Relaxed structures: PbGeTeO6

Films of PbGeTeO6 with (11-20) faces were cut to different thicknesses. Each has the bulk's composition, and bare surfaces. The in-plane lattice was held at the bulk's, and all atoms relaxed.

PbGeTeO6 (P312), relaxed in r2SCAN+rVV10:
{"group": "P312", "cell": {"a": 5.092, "c": 5.435}, "sites": [["Ge", "1d", "1/3", "2/3", 0.5], ["O", "6l", 0.0044, 0.3844, 0.6977], ["Pb", "1a", 0, 0, 0], ["Te", "1f", "2/3", "1/3", 0.5]]}

The (11-20) surface of PbGeTeO6 (P312), 5.1 Å film, relaxed in HSE06:
18
Lattice="5.5114 0 0 0 8.8164 0 0 0 17.551" pbc="T T F"
Pb 0.437 4.208 6.698
O 4.653 2.466 6.909
O 4.679 6.375 6.871
O 2.743 0.06 7.195
O 2.053 2.599 7.793
Ge 3.683 1.487 7.892
O 2.08 6.268 7.884
Te 3.643 7.389 7.925
O 4.836 0.006 8.491
O 0.676 4.414 9.06
Te 1.868 2.981 9.626
O 3.431 1.86 9.667
Ge 1.829 5.895 9.659
O 3.459 7.007 9.758
O 2.768 4.468 10.356
O 0.858 6.874 10.642
O 0.833 1.967 10.68
Pb 5.075 8.616 10.853

The (11-20) surface of PbGeTeO6 (P312), 5.1 Å film, relaxed in PBEsol:
18
Lattice="5.4396 0 0 0 8.8675 0 0 0 17.551" pbc="T T F"
Pb 0.435 4.258 6.731
O 4.596 2.473 6.842
O 4.619 6.399 6.82
O 2.666 0.067 7.179
O 2.012 2.623 7.788
Ge 3.647 1.495 7.865
O 2.01 6.286 7.883
Te 3.592 7.429 7.901
O 4.824 0.006 8.452
O 0.616 4.44 9.099
Te 1.848 2.995 9.65
O 3.429 1.852 9.668
Ge 1.793 5.928 9.686
O 3.428 7.057 9.763
O 2.774 4.501 10.372
O 0.821 1.965 10.731
O 0.844 6.907 10.709
Pb 5.005 8.691 10.82

The (11-20) surface of PbGeTeO6 (P312), 5.1 Å film, relaxed in r2SCAN:
18
Lattice="5.4805 0 0 0 8.8363 0 0 0 17.551" pbc="T T F"
Pb 0.459 4.233 6.678
O 4.692 2.447 6.921
O 4.691 6.386 6.893
O 2.739 0.067 7.202
O 2.083 2.632 7.766
Ge 3.694 1.491 7.901
O 2.072 6.264 7.869
Te 3.637 7.404 7.941
O 4.846 0.003 8.515
O 0.634 4.422 9.036
Te 1.844 2.986 9.61
Ge 1.786 5.909 9.65
O 3.409 1.845 9.681
O 3.397 7.05 9.785
O 2.741 4.485 10.349
O 0.789 6.865 10.63
O 0.789 1.968 10.658
Pb 5.021 8.651 10.873

The (11-20) surface of PbGeTeO6 (P312), 5.1 Å film, relaxed in r2SCAN+rVV10:
18
Lattice="5.4346 0 0 0 8.8202 0 0 0 17.551" pbc="T T F"
Pb 0.473 4.235 6.673
O 4.68 2.435 6.92
O 4.664 6.372 6.896
O 2.712 0.068 7.209
O 2.08 2.639 7.763
Ge 3.678 1.488 7.903
O 2.05 6.244 7.868
Te 3.61 7.39 7.944
O 4.825 0 8.517
O 0.61 4.41 9.034
Te 1.824 2.98 9.607
Ge 1.756 5.898 9.648
O 3.384 1.834 9.683
O 3.354 7.049 9.788
O 2.722 4.479 10.342
O 0.755 6.845 10.631
O 0.771 1.962 10.655
Pb 4.961 8.645 10.878

The (11-20) surface of PbGeTeO6 (P312), 7.7 Å film, relaxed in HSE06:
27
Lattice="5.5114 0 0 0 8.8164 0 0 0 20.1108" pbc="T T F"
O 3.19 6.147 6.314
O 3.156 2.674 6.371
O 3.789 0.017 6.896
Pb 4.518 4.266 6.953
Ge 2.768 1.469 7.535
Te 2.783 7.39 7.576
O 1.542 0.034 7.827
O 1.589 2.584 8.595
O 1.638 6.227 8.581
O 3.828 1.651 9.032
O 3.866 7.16 9.093
O 3.688 4.42 9.256
Pb 0 0.097 10.055
Te 2.756 2.913 10.055
Ge 2.756 5.89 10.055
O 1.823 4.42 10.854
O 1.645 7.16 11.018
O 1.683 1.651 11.079
O 3.922 2.584 11.515
O 3.874 6.227 11.53
O 3.969 0.034 12.284
Te 2.728 7.39 12.535
Ge 2.744 1.469 12.575
O 1.723 0.017 13.214
Pb 0.993 4.266 13.158
O 2.356 2.674 13.74
O 2.322 6.147 13.797

The (11-20) surface of PbGeTeO6 (P312), 7.7 Å film, relaxed in PBEsol:
27
Lattice="5.4396 0 0 0 8.8675 0 0 0 20.1108" pbc="T T F"
O 3.121 2.696 6.348
O 3.21 6.163 6.304
O 3.751 0.024 6.853
Pb 4.49 4.282 7.005
Ge 2.725 1.481 7.517
Te 2.75 7.428 7.557
O 1.487 0.043 7.845
O 1.531 2.606 8.583
O 1.586 6.247 8.566
O 3.81 1.664 9.015
O 3.844 7.206 9.1
O 3.679 4.455 9.266
Pb 0 0.094 10.055
Te 2.72 2.927 10.055
Ge 2.72 5.933 10.055
O 1.761 4.455 10.845
O 1.595 7.206 11.011
O 1.63 1.664 11.096
O 3.909 2.606 11.528
O 3.854 6.247 11.544
O 3.952 0.043 12.266
Ge 2.715 1.481 12.594
Te 2.689 7.428 12.554
Pb 0.949 4.282 13.106
O 1.688 0.024 13.258
O 2.318 2.696 13.763
O 2.229 6.163 13.807

The (11-20) surface of PbGeTeO6 (P312), 7.7 Å film, relaxed in r2SCAN:
27
Lattice="5.4805 0 0 0 8.8363 0 0 0 20.1108" pbc="T T F"
O 3.221 6.14 6.321
O 3.153 2.69 6.374
O 3.771 0.02 6.877
Pb 4.546 4.265 6.997
Ge 2.748 1.476 7.526
Te 2.767 7.401 7.563
O 1.517 0.043 7.837
O 1.56 2.598 8.591
O 1.61 6.231 8.574
O 3.816 1.656 9.023
O 3.85 7.179 9.097
O 3.688 4.439 9.264
Pb 0 0.093 10.055
Te 2.74 2.921 10.055
Ge 2.74 5.91 10.055
O 1.793 4.439 10.846
O 1.631 7.179 11.013
O 1.664 1.656 11.088
O 3.921 2.598 11.52
O 3.87 6.231 11.537
O 3.963 0.043 12.273
Te 2.714 7.401 12.548
Ge 2.732 1.476 12.585
Pb 0.935 4.265 13.114
O 1.71 0.02 13.234
O 2.327 2.69 13.737
O 2.259 6.14 13.79

The (11-20) surface of PbGeTeO6 (P312), 7.7 Å film, relaxed in r2SCAN+rVV10:
27
Lattice="5.4346 0 0 0 8.8202 0 0 0 20.1108" pbc="T T F"
O 3.249 6.117 6.341
O 3.187 2.696 6.394
O 3.78 0.019 6.895
Pb 4.591 4.254 7.047
Ge 2.751 1.477 7.528
Te 2.764 7.383 7.563
O 1.517 0.046 7.835
O 1.549 2.604 8.578
O 1.596 6.214 8.564
O 3.798 1.655 9.038
O 3.829 7.163 9.111
O 3.682 4.433 9.283
Pb 0 0.081 10.055
Te 2.717 2.919 10.055
Ge 2.717 5.899 10.055
O 1.753 4.433 10.828
O 1.606 7.163 11
O 1.636 1.655 11.073
O 3.885 2.604 11.533
O 3.839 6.214 11.547
O 3.918 0.046 12.276
Te 2.671 7.383 12.547
Ge 2.684 1.477 12.583
Pb 0.844 4.254 13.064
O 1.655 0.019 13.216
O 2.247 2.696 13.717
O 2.186 6.117 13.77

The (11-20) surface of PbGeTeO6 (P312), 10.2 Å film, relaxed in HSE06:
36
Lattice="5.5114 0 0 0 8.8164 0 0 0 22.6707" pbc="T T F"
O 3.304 2.667 6.44
O 3.318 6.153 6.35
O 4 0.018 7.099
Pb 4.641 4.259 7.087
Ge 2.865 1.462 7.577
Te 2.883 7.393 7.596
O 1.634 0.037 7.663
O 1.545 2.512 8.562
O 1.613 6.316 8.554
O 3.797 1.686 9.154
O 3.874 7.092 9.165
O 3.592 4.409 9.277
Pb 0.049 0.043 9.926
Te 2.614 2.929 10.07
Ge 2.645 5.887 10.063
O 1.594 4.439 10.71
O 1.697 1.6 11.116
O 1.74 7.219 11.066
O 3.772 2.81 11.605
O 3.814 6.008 11.555
O 3.917 0.03 11.961
Ge 2.866 1.479 12.608
Te 2.897 7.338 12.6
Pb 5.462 4.451 12.745
O 1.919 0.001 13.393
O 1.638 2.684 13.506
O 1.714 6.094 13.516
O 3.898 1.908 14.117
O 3.967 6.921 14.109
O 3.878 4.446 15.007
Te 2.628 2.985 15.074
Ge 2.647 5.87 15.094
O 1.512 4.426 15.572
Pb 0.87 8.667 15.583
O 2.207 7.075 16.231
O 2.193 1.745 16.32

The (11-20) surface of PbGeTeO6 (P312), 10.2 Å film, relaxed in PBEsol:
36
Lattice="5.4396 0 0 0 8.8675 0 0 0 22.6707" pbc="T T F"
O 3.335 6.166 6.335
O 3.287 2.691 6.417
O 3.985 0.023 7.065
Pb 4.627 4.277 7.139
Ge 2.837 1.474 7.556
Te 2.86 7.429 7.572
O 1.586 0.047 7.662
O 1.482 2.532 8.538
O 1.558 6.344 8.531
O 3.772 1.695 9.146
O 3.853 7.129 9.166
O 3.573 4.441 9.279
Pb 0.074 0.04 9.894
Te 2.566 2.948 10.067
Ge 2.603 5.925 10.055
O 1.532 4.476 10.708
O 1.642 1.603 11.121
O 1.692 7.265 11.055
O 3.798 6.036 11.55
O 3.747 2.832 11.616
O 3.908 0.043 11.962
Ge 2.836 1.491 12.616
Te 2.874 7.382 12.604
Pb 5.366 4.474 12.777
O 1.867 0.007 13.391
O 1.587 2.696 13.505
O 1.668 6.129 13.525
O 3.882 1.91 14.14
O 3.958 6.966 14.132
O 3.854 4.48 15.008
Te 2.58 2.996 15.099
Ge 2.603 5.908 15.115
Pb 0.812 8.711 15.531
O 1.454 4.457 15.605
O 2.104 1.732 16.336
O 2.153 7.124 16.253

The (11-20) surface of PbGeTeO6 (P312), 10.2 Å film, relaxed in r2SCAN:
36
Lattice="5.4805 0 0 0 8.8363 0 0 0 22.6707" pbc="T T F"
O 3.313 2.684 6.446
O 3.346 6.145 6.354
O 4.002 0.02 7.091
Pb 4.676 4.259 7.137
Ge 2.858 1.468 7.568
Te 2.878 7.404 7.582
O 1.618 0.046 7.656
O 1.586 6.328 8.543
O 1.511 2.522 8.552
O 3.78 1.689 9.154
O 3.861 7.105 9.168
O 3.583 4.423 9.281
Pb 0.066 0.04 9.901
Te 2.587 2.938 10.07
Ge 2.626 5.904 10.059
O 1.563 4.459 10.709
O 1.672 1.6 11.121
O 1.723 7.24 11.06
O 3.809 6.018 11.55
O 3.758 2.821 11.611
O 3.918 0.041 11.962
Ge 2.855 1.486 12.611
Te 2.893 7.357 12.601
Pb 5.415 4.458 12.769
O 1.898 0.005 13.39
O 1.619 2.687 13.502
O 1.701 6.107 13.516
O 3.894 1.909 14.128
O 3.969 6.94 14.119
O 3.863 4.464 15.015
Te 2.603 2.986 15.089
Ge 2.623 5.886 15.103
Pb 0.804 8.677 15.533
O 1.478 4.439 15.58
O 2.168 7.102 16.225
O 2.134 1.727 16.317

The (11-20) surface of PbGeTeO6 (P312), 10.2 Å film, relaxed in r2SCAN+rVV10:
36
Lattice="5.4346 0 0 0 8.8202 0 0 0 22.6707" pbc="T T F"
O 3.367 6.122 6.375
O 3.339 2.69 6.472
O 4.015 0.019 7.118
Pb 4.717 4.247 7.192
O 1.622 0.048 7.646
Ge 2.863 1.466 7.573
Te 2.879 7.386 7.586
O 1.494 2.522 8.546
O 1.571 6.318 8.54
O 3.756 1.684 9.172
O 3.842 7.088 9.184
O 3.566 4.416 9.295
Pb 0.082 0.035 9.89
Te 2.561 2.935 10.073
Ge 2.603 5.894 10.062
O 1.533 4.455 10.706
O 1.648 1.595 11.118
O 1.705 7.231 11.056
O 3.73 2.821 11.615
O 3.786 6.005 11.552
O 3.902 0.045 11.965
Ge 2.832 1.484 12.609
Te 2.874 7.346 12.598
Pb 5.352 4.445 12.781
O 1.868 0.006 13.376
O 1.592 2.678 13.487
O 1.678 6.094 13.499
O 3.863 1.908 14.131
O 3.941 6.932 14.124
O 3.813 4.458 15.025
Te 2.556 2.976 15.085
Ge 2.571 5.876 15.098
Pb 0.718 8.657 15.478
O 1.419 4.429 15.553
O 2.096 7.1 16.199
O 2.067 1.712 16.296
